Relaxed crystal structures

LaZnPO (P4/nmm), relaxed in HSE06:
{"group": "P4/nmm", "origin": 2, "cell": {"a": 4.031, "c": 8.953}, "sites": [["La", "2c", 0.25, 0.25, 0.1374], ["Zn", "2b", 0.75, 0.25, 0.5], ["P", "2c", 0.25, 0.25, 0.6629], ["O", "2a", 0.75, 0.25, 0]]}

LaZnON (R3m), relaxed in HSE06:
{"group": "R3m", "cell": {"a": 3.861, "c": 17.674}, "sites": [["La", "3a", 0, 0, 0.5038], ["Zn", "3a", 0, 0, 0.0107], ["N", "3a", 0, 0, 0.1114], ["O", "3a", 0, 0, 0.9094]]}

LaZnSiH (P3m1), relaxed in HSE06:
{"group": "P3m1", "cell": {"a": 4.23, "c": 4.393}, "sites": [["La", "1a", 0, 0, 0], ["Zn", "1c", "2/3", "1/3", 0.5174], ["Si", "1b", "1/3", "2/3", 0.4822], ["H", "1c", "2/3", "1/3", 0.9596]]}

LaZnSiH (P4/nmm), relaxed in HSE06:
{"group": "P4/nmm", "origin": 2, "cell": {"a": 4.18, "c": 7.733}, "sites": [["La", "2c", 0.25, 0.25, 0.163], ["Zn", "2b", 0.75, 0.25, 0.5], ["Si", "2c", 0.25, 0.25, 0.6942], ["H", "2a", 0.75, 0.25, 0]]}

LaZnGeH (P3m1), relaxed in HSE06:
{"group": "P3m1", "cell": {"a": 4.272, "c": 4.418}, "sites": [["La", "1a", 0, 0, 0], ["Zn", "1c", "2/3", "1/3", 0.525], ["Ge", "1b", "1/3", "2/3", 0.4738], ["H", "1c", "2/3", "1/3", 0.9546]]}

LaZnSnH (P3m1), relaxed in HSE06:
{"group": "P3m1", "cell": {"a": 4.479, "c": 4.554}, "sites": [["La", "1a", 0, 0, 0], ["Zn", "1c", "2/3", "1/3", 0.5585], ["Sn", "1b", "1/3", "2/3", 0.4697], ["H", "1c", "2/3", "1/3", 0.9572]]}

LaZnPO (R-3m), relaxed in HSE06:
{"group": "R-3m", "cell": {"a": 4.034, "c": 31.507}, "sites": [["La", "6c", 0, 0, 0.3817], ["Zn", "6c", 0, 0, 0.1959], ["P", "6c", 0, 0, 0.1152], ["O", "6c", 0, 0, 0.3053]]}

LaZnAlP2O (R3m), relaxed in HSE06:
{"group": "R3m", "cell": {"a": 3.984, "c": 25.344}, "sites": [["La", "3a", 0, 0, 0], ["P", "3a", 0, 0, 0.4074], ["Zn", "3a", 0, 0, 0.7737], ["P", "3a", 0, 0, 0.8689], ["Al", "3a", 0, 0, 0.5608], ["O", "3a", 0, 0, 0.6316]]}

LaZnGa2AlP4O (R3m), relaxed in HSE06:
{"group": "R3m", "cell": {"a": 3.925, "c": 44.73}, "sites": [["La", "3a", 0, 0, 0], ["P", "3a", 0, 0, 0.7073], ["Zn", "3a", 0, 0, 0.3945], ["P", "3a", 0, 0, 0.447], ["Ga", "3a", 0, 0, 0.1297], ["P", "3a", 0, 0, 0.1838], ["Ga", "3a", 0, 0, 0.8667], ["P", "3a", 0, 0, 0.9213], ["Al", "3a", 0, 0, 0.2707], ["O", "3a", 0, 0, 0.3104]]}

LaZnGa2AlP4O (P3m1), relaxed in HSE06:
{"group": "P3m1", "cell": {"a": 3.924, "c": 14.923}, "sites": [["La", "1a", 0, 0, 0], ["P", "1b", "1/3", "2/3", 0.1218], ["Zn", "1c", "2/3", "1/3", 0.1838], ["P", "1c", "2/3", "1/3", 0.3417], ["Ga", "1b", "1/3", "2/3", 0.3899], ["P", "1b", "1/3", "2/3", 0.5518], ["Ga", "1a", 0, 0, 0.6003], ["P", "1a", 0, 0, 0.7633], ["Al", "1c", "2/3", "1/3", 0.812], ["O", "1c", "2/3", "1/3", 0.9308]]}

LaZnGa2AlP4O (P63mc), relaxed in PBEsol:
{"group": "P6_3mc", "cell": {"a": 3.903, "c": 29.518}, "sites": [["La", "2b", "1/3", "2/3", 0], ["P", "2b", "1/3", "2/3", 0.5613], ["Zn", "2a", 0, 0, 0.0901], ["P", "2a", 0, 0, 0.1687], ["Ga", "2b", "1/3", "2/3", 0.1931], ["P", "2b", "1/3", "2/3", 0.2744], ["Ga", "2b", "1/3", "2/3", 0.7989], ["P", "2b", "1/3", "2/3", 0.8808], ["Al", "2a", 0, 0, 0.4055], ["O", "2a", 0, 0, 0.4659]]}

LaZnGa2AlP4O (P3m1), relaxed in PBEsol:
{"group": "P3m1", "cell": {"a": 3.892, "c": 14.842}, "sites": [["La", "1a", 0, 0, 0], ["P", "1b", "1/3", "2/3", 0.1215], ["Zn", "1c", "2/3", "1/3", 0.1795], ["P", "1c", "2/3", "1/3", 0.3354], ["Ga", "1a", 0, 0, 0.3847], ["P", "1a", 0, 0, 0.5458], ["Ga", "1b", "1/3", "2/3", 0.5955], ["P", "1b", "1/3", "2/3", 0.7575], ["Al", "1c", "2/3", "1/3", 0.8083], ["O", "1c", "2/3", "1/3", 0.9293]]}

LaZnAl3As4O (P3m1), relaxed in PBEsol:
{"group": "P3m1", "cell": {"a": 4.036, "c": 15.166}, "sites": [["La", "1a", 0, 0, 0], ["As", "1b", "1/3", "2/3", 0.1221], ["Zn", "1c", "2/3", "1/3", 0.1807], ["As", "1c", "2/3", "1/3", 0.3404], ["Al", "1b", "1/3", "2/3", 0.3896], ["As", "1b", "1/3", "2/3", 0.5548], ["Al", "1a", 0, 0, 0.6049], ["As", "1a", 0, 0, 0.7701], ["Al", "1c", "2/3", "1/3", 0.8218], ["O", "1c", "2/3", "1/3", 0.9388]]}

LaZnGa2AlP4O (P63mc), relaxed in HSE06:
{"group": "P6_3mc", "cell": {"a": 3.926, "c": 29.808}, "sites": [["La", "2b", "1/3", "2/3", 0], ["P", "2b", "1/3", "2/3", 0.5609], ["Zn", "2a", 0, 0, 0.0918], ["P", "2a", 0, 0, 0.1705], ["Ga", "2b", "1/3", "2/3", 0.1946], ["P", "2b", "1/3", "2/3", 0.2757], ["Ga", "2b", "1/3", "2/3", 0.8], ["P", "2b", "1/3", "2/3", 0.8815], ["Al", "2a", 0, 0, 0.4059], ["O", "2a", 0, 0, 0.4654]]}

LaZnAlP2O (P63mc), relaxed in HSE06:
{"group": "P6_3mc", "cell": {"a": 3.984, "c": 16.912}, "sites": [["La", "2b", "1/3", "2/3", 0], ["P", "2a", 0, 0, 0.1105], ["Zn", "2b", "1/3", "2/3", 0.66], ["P", "2b", "1/3", "2/3", 0.8026], ["Al", "2b", "1/3", "2/3", 0.3411], ["O", "2b", "1/3", "2/3", 0.447]]}

LaZnAlP2O (Pmn21), relaxed in HSE06:
{"group": "Pmn2_1", "cell": {"a": 3.98, "b": 9.783, "c": 6.053}, "sites": [["La", "2a", 0, 0.6326, 0.452], ["Zn", "2a", 0, 0.2682, 0.5073], ["Al", "2a", 0, 0.0606, -0.0499], ["P", "2a", 0, 0.0503, 0.3398], ["P", "2a", 0, 0.5968, 0.9568], ["O", "2a", 0, 0.2366, 0.8707]]}
